Relaxed structures: R-3m Bi3Se4(0001) on Pm-3n Nb3Sn(111)

3 cells of Bi3Se4(0001) on 1 of Nb3Sn(111), with [10-10] along [10-1]; the film is strained by −0.2% and −0.2% in the plane and +0.3% along its normal. The learned potential PET-MAD placed the film on the substrate, for up to three pairs of terminations. DFT then relaxed up to 6 Å on each side of the interface, with the rest of the substrate held and the rest of the film rigid, and the same atoms of each slab alone.

The interface (9 Bi, 24 Nb, 12 Se and 8 Sn atoms), relaxed in r2SCAN+rVV10:
53
Lattice="7.4828 0 0 -3.7414 6.4803 0 0 0 38.4" pbc="T T F"
Sn -0.005 4.327 7.254
Nb 1.738 0.081 8.157
Nb 6.551 1.468 8.16
Nb 2.94 4.937 8.158
Sn 3.743 2.16 8.736
Nb 0.867 2.643 9.503
Nb -1.893 4.412 9.507
Nb 1.026 5.912 9.501
Sn 0.002 0.001 10.446
Nb 2.824 0.535 11.02
Nb 5.608 2.176 11.022
Nb 2.795 3.769 11.024
Sn 0.001 4.32 11.823
Nb 5.612 0 12.598
Nb 0.935 1.62 12.598
Nb -2.806 4.86 12.598
Sn 3.741 2.16 13.362
Nb -0.937 2.697 14.117
Nb 1.878 4.32 14.121
Nb -0.936 5.947 14.118
Sn 3.739 6.478 14.827
Nb 1.794 2.153 15.629
Nb 4.714 3.851 15.643
Nb 4.71 0.472 15.656
Sn 0.004 4.315 16.447
Nb -0.864 1.595 17.115
Nb 2.774 4.954 17.12
Nb -1.926 6.429 17.12
Sn 3.714 2.165 17.686
Nb -1.834 4.197 18.747
Nb 0.957 2.873 18.896
Nb 0.801 5.893 18.872
Se 2.115 0.322 19.669
Se 6.147 1.691 19.662
Se 3.037 4.494 19.684
Bi -0.569 4.36 21.458
Bi 1.941 2.804 22.047
Bi 1.942 5.933 22.051
Se 0.642 2.121 24.627
Se 4.372 4.27 24.7
Se 0.623 6.421 24.685
Bi 3.12 2.112 26.203
Bi -0.622 4.272 26.203
Bi 3.12 6.432 26.203
Se 5.61 2.11 27.839
Se 1.869 4.271 27.839
Se -1.873 6.431 27.839
Bi 0.62 2.118 29.827
Bi 4.361 4.278 29.827
Bi 0.62 6.438 29.827
Se 3.11 2.115 31.225
Se -0.631 4.275 31.225
Se 3.11 6.435 31.225

The strained slab of R-3m Bi3Se4(0001) alone (9 Bi and 12 Se atoms), relaxed in r2SCAN+rVV10:
21
Lattice="7.4828 0 0 -3.7414 6.4803 0 0 0 24" pbc="T T F"
Se 0.779 2.321 6.615
Se 4.682 0.114 6.736
Se 4.399 4.595 6.734
Bi 7.05 0.218 8.011
Bi 2.952 3.003 8.34
Bi 0.286 4.543 8.342
Se 0.653 2.112 10.902
Se 4.395 4.276 10.915
Se 0.657 6.433 10.914
Bi 3.156 2.124 12.441
Bi -0.585 4.285 12.441
Bi 3.156 6.445 12.441
Se 5.647 2.123 14.076
Se 1.905 4.283 14.076
Se -1.836 6.443 14.076
Bi 0.656 2.13 16.065
Bi 4.398 4.29 16.065
Bi 0.656 6.45 16.065
Se 3.147 2.127 17.463
Se -0.594 4.288 17.463
Se 3.147 6.448 17.463

The interface (9 Bi, 24 Nb, 12 Se and 8 Sn atoms), relaxed in r2SCAN+rVV10:
53
Lattice="7.4828 0 0 -3.7414 6.4803 0 0 0 38.4" pbc="T T F"
Nb 1.672 0.11 7.563
Nb 6.557 1.392 7.565
Nb 3.004 4.981 7.561
Sn 3.745 2.16 7.929
Nb 0.853 2.636 8.834
Nb -1.888 4.424 8.836
Nb 1.04 5.904 8.832
Sn 0.003 0 9.877
Nb 2.852 0.542 10.314
Nb 5.59 2.196 10.312
Nb 2.786 3.743 10.315
Sn 0.001 4.32 11.156
Nb 5.574 0.001 11.959
Nb 0.953 1.655 11.961
Nb -2.787 4.829 11.961
Sn 3.741 2.16 12.678
Nb 1.905 4.308 13.449
Nb -0.951 5.977 13.432
Nb -0.96 2.663 13.45
Sn 0.007 0.013 14.211
Nb 4.694 0.479 14.947
Nb 4.685 3.849 14.915
Nb 1.833 2.142 14.967
Sn -0.039 4.315 15.664
Nb -0.913 1.693 16.486
Nb 2.708 4.829 16.45
Nb -1.885 6.392 16.668
Sn 3.829 2.217 17.055
Nb 1.13 2.746 17.894
Nb 0.656 5.96 17.925
Nb -1.815 4.079 18.113
Sn 3.423 6.448 18.658
Se 2.538 0.848 19.317
Se 0.309 4.207 19.818
Se 4.707 3.471 20.575
Bi 6.451 0.443 21.472
Bi -1.928 5.819 21.766
Bi 2.296 3.918 21.884
Se 3.886 0.51 24.304
Se 0.161 2.681 24.308
Se 3.937 4.747 24.301
Bi 1.411 0.49 25.849
Bi 5.152 2.65 25.849
Bi 1.411 4.811 25.849
Se 6.396 0.487 27.485
Se 2.655 2.648 27.485
Se -1.087 4.808 27.485
Bi 3.907 0.482 29.473
Bi 0.166 2.642 29.473
Bi 3.907 4.803 29.473
Se 1.409 0.48 30.871
Se 5.15 2.641 30.871
Se 1.409 4.801 30.871
